Relaxed surfaces of La11S8Se8 (P-4)

Miller indices refer to the conventional cell with roughly a = 8.9 Å, c = 8.9 Å. A slab's termination, or an adsorbate's site, needn't be the most stable one. Unless it was free, the lattice is the bulk crystal's, which may come from another functional.

A (001) slab (La11S8Se8), relaxed in r2SCAN with the first 16 atoms held:
27
Lattice="8.9702 0 0 0 8.9702 0 0 0 23.7975" pbc="T T F"
S 8.515 2.856 6.652
S 0.455 6.115 6.652
La 2.092 3.831 7.122
La 6.878 5.14 7.122
Se 5.002 2.759 7.794
Se 3.968 6.211 7.794
La 4.485 0 8.794
S 1.729 0.674 9.06
S 7.242 8.296 9.06
La 8.042 2.028 9.248
La 0.928 6.942 9.248
Se 1.626 3.975 9.983
Se 7.344 4.995 9.983
La 4.485 4.485 10.649
Se 4.995 1.626 11.315
Se 3.975 7.344 11.315
La 6.946 8.042 12.047
La 2.035 0.936 12.052
S 8.302 1.73 12.237
S 0.676 7.243 12.239
La 0.004 4.488 12.502
Se 2.761 3.969 13.497
Se 6.211 5.005 13.494
La 5.144 2.094 14.177
La 3.83 6.886 14.172
S 2.864 0.467 14.646
S 6.118 8.516 14.638
